Relaxed point defects in Y2Mo3O12 (Pbcn)

Each is one defect in a periodic cell, named by the atoms that it adds and removes. Nearby atoms may have rearranged, and its site needn't be the most stable one. Unless it was free, the lattice is the bulk crystal's, which may come from another functional.

Br in place of one O atom (BrMo12O47Y8, charge +1), loosely relaxed in r2SCAN:
68
Lattice="0 10.0194 0 0 0 10.1281 13.9813 0 0" pbc="T T T"
Y 1.521 2.456 0.087
O 10.728 3.196 0.135
O 10.293 8.242 0.24
Y 5.368 7.473 0.348
O 7.465 8.203 0.743
O 13.56 3.316 0.785
O 8.921 0.651 0.937
O 11.962 5.696 0.864
Mo 11.953 3.961 1.138
O 13.217 8.839 1.247
Mo 8.994 8.932 1.215
O 7.887 3.682 1.442
O 1.203 0.891 1.663
O 5.87 5.719 1.697
Br 3.182 3.99 2.015
O 4.718 8.594 2.196
Mo 0.046 9.826 2.454
Mo 7.007 4.7 2.577
O 11.596 3.651 2.835
O 9.28 8.608 2.924
O 12.827 0.793 3.28
O 8.134 5.734 3.442
O 0.883 8.796 3.62
O 6.099 3.692 3.717
Mo 4.976 8.943 3.9
O 0.525 3.073 4.134
O 4.941 0.672 4.153
Mo 2.049 3.872 4.158
O 6.528 8.288 4.403
Y 12.226 2.505 4.626
O 1.847 5.522 4.592
Y 8.628 7.489 4.773
O 3.683 8.185 4.838
O 10.246 1.809 5.249
O 3.153 3.096 5.229
O 10.673 6.729 5.284
Y 5.41 2.441 5.439
Y 1.62 7.661 5.428
O 13.494 6.935 5.732
O 7.448 1.685 5.82
O 12.22 4.358 5.868
O 9.036 9.321 6.015
Mo 12.025 6.085 6.207
Mo 9.024 1.041 6.267
O 12.98 1.226 6.286
O 7.824 6.254 6.462
O 1.119 9.368 6.721
O 5.828 4.191 6.768
O 4.743 1.277 7.23
O 2.293 6.588 7.3
Mo 13.81 0.264 7.487
Mo 6.973 5.235 7.617
O 11.76 6.336 7.93
O 9.316 1.395 7.964
O 12.683 9.205 8.286
O 8.133 4.224 8.474
O 0.571 1.35 8.663
O 6.1 6.243 8.765
Mo 4.97 1.046 8.96
Mo 1.996 6.143 8.976
O 1.898 4.38 9.141
O 5.019 9.339 9.292
O 6.488 1.792 9.451
O 0.467 6.845 9.477
O 3.601 1.783 9.815
Y 8.629 2.489 9.825
Y 12.304 7.532 9.77
O 3.288 6.758 10.006

Br in place of one O atom (BrMo12O47Y8, charge -1), loosely relaxed in r2SCAN:
68
Lattice="0 10.0194 0 0 0 10.1281 13.9813 0 0" pbc="T T T"
O 10.724 3.204 0.108
O 10.285 8.21 0.179
Y 5.329 7.511 0.348
Y 1.664 2.465 0.371
O 13.531 3.186 0.742
O 7.463 8.236 0.697
O 8.981 0.661 0.85
O 12.035 5.647 0.865
Mo 11.977 3.903 1.144
Mo 9.008 8.944 1.148
O 7.919 3.734 1.433
O 13.144 8.645 1.364
O 5.873 5.768 1.615
O 1.163 0.669 1.662
O 2.516 3.424 2.166
O 4.686 8.622 2.204
Mo 7.001 4.768 2.536
Mo 0.007 9.676 2.521
O 11.604 3.572 2.827
O 9.296 8.636 2.859
O 12.803 0.664 3.341
O 8.096 5.831 3.43
O 6.05 3.792 3.652
O 0.863 8.666 3.687
Mo 2.112 3.919 3.831
Mo 4.962 9.008 3.903
O 4.938 0.741 4.117
O 0.441 3.158 4.092
O 2.22 5.649 4.174
O 6.53 8.361 4.375
Y 12.482 2.502 4.65
Y 8.635 7.576 4.742
O 3.707 8.284 4.903
O 10.312 1.871 5.238
O 10.688 6.826 5.237
Y 5.231 2.596 5.341
Y 1.687 7.452 5.388
O 7.436 1.923 5.574
O 13.535 6.766 5.732
O 12.018 4.351 5.893
O 8.913 9.47 5.892
Mo 8.953 1.206 6.129
Br 2.484 2.914 6.2
Mo 11.979 6.08 6.189
O 13.17 1.248 6.411
O 7.866 6.367 6.466
O 5.854 4.308 6.698
O 1.158 9.182 6.771
O 5.019 1.321 7.212
O 2.335 6.373 7.263
Mo 0.005 0.225 7.587
Mo 6.974 5.335 7.586
O 9.158 1.54 7.856
O 11.69 6.378 7.905
O 12.783 9.232 8.399
O 8.104 4.33 8.491
O 6.072 6.35 8.705
O 0.815 1.208 8.8
Mo 5.064 1.067 8.947
Mo 2.007 6.091 8.972
O 1.917 4.369 9.307
O 5.084 9.351 9.264
O 0.458 6.821 9.369
O 6.535 1.817 9.568
O 3.663 1.797 9.733
Y 8.643 2.554 9.797
Y 12.331 7.498 9.759
O 3.278 6.823 9.955

Br in place of one O atom (BrMo12O47Y8, atomic moments summing to 0.8 μB), loosely relaxed in r2SCAN:
68
Lattice="0 10.0194 0 0 0 10.1281 13.9813 0 0" pbc="T T T"
O 10.726 3.237 0.099
O 10.285 8.222 0.199
Y 1.627 2.508 0.309
Y 5.34 7.477 0.343
O 7.461 8.209 0.714
O 13.515 3.227 0.799
O 8.962 0.643 0.938
O 12.034 5.688 0.863
Mo 11.95 3.95 1.155
Mo 9.001 8.917 1.184
O 13.142 8.758 1.325
O 7.875 3.676 1.47
O 5.845 5.708 1.638
O 1.186 0.752 1.656
O 2.434 3.543 2.133
O 4.719 8.55 2.23
Mo 0.006 9.771 2.494
Mo 6.949 4.701 2.56
O 11.496 3.624 2.823
O 9.286 8.571 2.89
O 12.823 0.791 3.306
O 8.055 5.736 3.456
O 5.994 3.714 3.68
Mo 1.942 4.083 3.735
O 0.835 8.766 3.684
Mo 4.996 8.952 3.922
O 0.256 3.49 4.004
O 5.03 0.689 4.121
O 2.083 5.795 4.078
O 6.541 8.278 4.427
Y 12.373 2.564 4.636
Y 8.646 7.492 4.76
O 3.709 8.277 4.914
O 10.708 6.801 5.214
O 10.366 1.751 5.314
Y 5.484 2.441 5.417
Y 1.64 7.568 5.394
O 7.542 1.758 5.71
O 13.542 6.752 5.736
Br 2.599 2.79 5.764
O 11.988 4.342 5.965
O 9.017 9.323 6.008
Mo 11.981 6.083 6.205
Mo 9.069 1.047 6.257
O 13.18 1.327 6.353
O 7.896 6.265 6.484
O 5.88 4.215 6.735
O 1.149 9.269 6.769
O 2.313 6.415 7.217
O 4.912 1.289 7.253
Mo 13.952 0.301 7.555
Mo 7.003 5.257 7.617
O 11.688 6.433 7.907
O 9.281 1.4 7.971
O 12.754 9.306 8.363
O 8.131 4.245 8.513
O 6.108 6.279 8.735
O 0.788 1.301 8.752
Mo 1.999 6.113 8.925
Mo 5.036 1.061 8.994
O 1.898 4.38 9.223
O 5.054 9.351 9.321
O 0.467 6.859 9.358
O 6.54 1.796 9.539
O 3.669 1.812 9.815
Y 8.666 2.5 9.847
Y 12.334 7.55 9.751
O 3.29 6.805 9.909

Br in place of one O atom (BrMo12O47Y8, charge +1), loosely relaxed in HSE06:
68
Lattice="0 10.0194 0 0 0 10.1281 13.9813 0 0" pbc="T T T"
Y 1.508 2.451 0.059
O 10.685 3.184 0.176
Y 5.39 7.47 0.333
O 10.328 8.228 0.272
O 7.507 8.172 0.631
O 13.515 3.295 0.679
O 11.957 5.663 0.831
O 8.924 0.609 0.892
Mo 11.946 3.944 1.113
Mo 8.991 8.905 1.176
O 13.179 8.844 1.293
O 7.9 3.682 1.475
O 1.152 0.889 1.633
O 5.903 5.708 1.667
Br 3.118 4.008 2.051
O 4.825 8.57 2.228
Mo 0.035 9.829 2.461
Mo 6.997 4.693 2.575
O 11.685 3.639 2.817
O 9.184 8.576 2.883
O 12.855 0.792 3.319
O 8.089 5.718 3.467
O 0.896 8.807 3.595
O 6.07 3.693 3.682
Mo 4.983 8.915 3.929
O 4.956 0.627 4.196
O 0.565 3.068 4.239
Mo 2.074 3.88 4.196
O 6.494 8.262 4.493
Y 12.239 2.51 4.643
O 1.863 5.51 4.647
Y 8.609 7.483 4.779
O 3.659 8.156 4.795
O 3.201 3.111 5.231
O 10.271 1.828 5.292
O 10.638 6.724 5.332
Y 5.438 2.44 5.426
Y 1.596 7.663 5.412
O 13.453 6.957 5.647
O 7.483 1.702 5.712
O 12.225 4.395 5.835
O 9.024 9.353 5.968
Mo 9.014 1.055 6.239
Mo 12.028 6.105 6.183
O 12.944 1.219 6.315
O 7.848 6.259 6.496
O 5.874 4.205 6.735
O 1.082 9.376 6.679
O 4.851 1.307 7.268
O 2.192 6.604 7.322
Mo 13.806 0.264 7.479
Mo 6.978 5.243 7.615
O 9.212 1.402 7.937
O 11.849 6.36 7.901
O 12.727 9.207 8.315
O 8.095 4.233 8.501
O 0.597 1.345 8.617
O 6.084 6.247 8.727
Mo 4.977 1.061 8.991
Mo 1.988 6.157 8.998
O 1.895 4.409 9.174
O 5.026 9.372 9.328
O 6.445 1.812 9.551
O 0.504 6.867 9.566
O 3.581 1.781 9.778
Y 8.599 2.485 9.84
Y 12.332 7.526 9.787
O 3.322 6.759 9.955

Br in place of one O atom (BrMo12O47Y8, atomic moments summing to 0.9 μB), loosely relaxed in HSE06:
68
Lattice="0 10.0194 0 0 0 10.1281 13.9813 0 0" pbc="T T T"
Y 1.575 2.471 0.138
O 10.692 3.2 0.203
Y 5.378 7.476 0.309
O 10.325 8.218 0.268
O 7.495 8.23 0.584
O 13.524 3.273 0.672
O 8.958 0.63 0.871
O 11.997 5.659 0.868
Mo 11.972 3.935 1.141
Mo 8.989 8.924 1.149
O 13.165 8.84 1.327
O 7.919 3.701 1.429
O 1.138 0.894 1.671
O 6.004 5.799 1.677
Br 3.213 4.027 1.988
O 4.764 8.58 2.183
Mo 0.008 9.846 2.493
Mo 7.07 4.731 2.556
O 11.722 3.621 2.839
O 9.153 8.598 2.858
O 12.815 0.795 3.342
O 8.216 5.71 3.438
O 0.859 8.832 3.632
O 6.149 3.752 3.673
Mo 4.983 8.893 3.889
O 5.095 0.593 4.171
Mo 2.013 3.908 4.184
O 1.766 5.643 4.328
O 6.459 8.125 4.412
O 0.473 3.104 4.483
Y 12.321 2.536 4.718
Y 8.601 7.502 4.757
O 3.641 8.232 4.795
O 3.289 3.077 5.069
O 10.303 1.794 5.295
O 10.639 6.846 5.338
Y 5.382 2.485 5.361
Y 1.587 7.578 5.351
O 7.51 1.827 5.692
O 13.439 6.907 5.739
O 12.039 4.421 5.908
O 8.916 9.39 5.922
Mo 8.995 1.092 6.215
Mo 11.96 6.138 6.237
O 12.99 1.233 6.416
O 7.852 6.269 6.472
O 5.871 4.224 6.726
O 1.076 9.307 6.695
O 4.89 1.331 7.236
O 2.205 6.509 7.254
Mo 13.879 0.251 7.538
Mo 6.99 5.246 7.594
O 9.207 1.402 7.925
O 11.746 6.406 7.952
O 12.783 9.226 8.403
O 8.12 4.231 8.462
O 0.74 1.293 8.669
O 6.11 6.242 8.726
Mo 1.994 6.121 8.941
Mo 5.008 1.05 8.951
O 1.893 4.382 9.135
O 5.068 9.351 9.255
O 6.469 1.805 9.539
O 0.508 6.844 9.498
O 3.606 1.727 9.749
Y 8.62 2.496 9.809
Y 12.355 7.526 9.817
O 3.336 6.755 9.868

Br in place of one O atom (BrMo12O47Y8, charge -1), relaxed in HSE06:
68
Lattice="0 10.0194 0 0 0 10.1281 13.9813 0 0" pbc="T T T"
O 10.675 3.189 0.221
O 10.307 8.221 0.249
Y 5.354 7.467 0.305
Y 1.646 2.559 0.355
O 7.479 8.252 0.551
O 13.5 3.272 0.659
O 8.95 0.633 0.862
O 11.976 5.657 0.879
Mo 8.972 8.927 1.13
Mo 11.963 3.929 1.156
O 7.965 3.695 1.436
O 13.113 8.793 1.394
O 1.109 0.831 1.686
O 6.143 5.869 1.693
Br 3.469 4.174 1.839
O 4.743 8.557 2.181
Mo 13.96 9.817 2.533
Mo 7.151 4.749 2.57
O 9.127 8.594 2.841
O 11.74 3.598 2.855
O 12.803 0.787 3.387
O 8.333 5.689 3.454
O 6.225 3.798 3.697
O 0.84 8.815 3.668
Mo 4.974 8.85 3.893
Mo 1.919 3.921 4.019
O 1.688 5.691 4.08
O 5.13 0.539 4.187
O 6.447 8.059 4.401
O 0.452 3.139 4.641
O 3.303 3.002 4.729
Y 12.371 2.532 4.776
Y 8.596 7.507 4.753
O 3.633 8.203 4.806
O 10.292 1.8 5.305
Y 5.28 2.506 5.303
O 10.629 6.879 5.348
Y 1.568 7.484 5.314
O 7.481 1.843 5.676
O 13.421 6.87 5.766
O 8.881 9.402 5.904
O 11.955 4.423 5.951
Mo 8.962 1.109 6.2
Mo 11.925 6.14 6.263
O 13.068 1.264 6.51
O 7.834 6.266 6.464
O 5.835 4.234 6.706
O 1.107 9.275 6.746
O 4.843 1.378 7.243
O 2.178 6.432 7.214
Mo 13.978 0.279 7.626
Mo 6.962 5.239 7.576
O 9.173 1.406 7.916
O 11.704 6.433 7.974
O 8.092 4.221 8.443
O 12.855 9.268 8.492
O 6.095 6.236 8.718
O 0.848 1.303 8.769
Mo 1.979 6.104 8.915
Mo 4.991 1.057 8.951
O 1.879 4.378 9.152
O 5.074 9.35 9.241
O 6.459 1.812 9.535
O 0.49 6.831 9.471
O 3.609 1.7 9.793
Y 8.611 2.499 9.8
O 3.327 6.791 9.797
Y 12.365 7.534 9.833
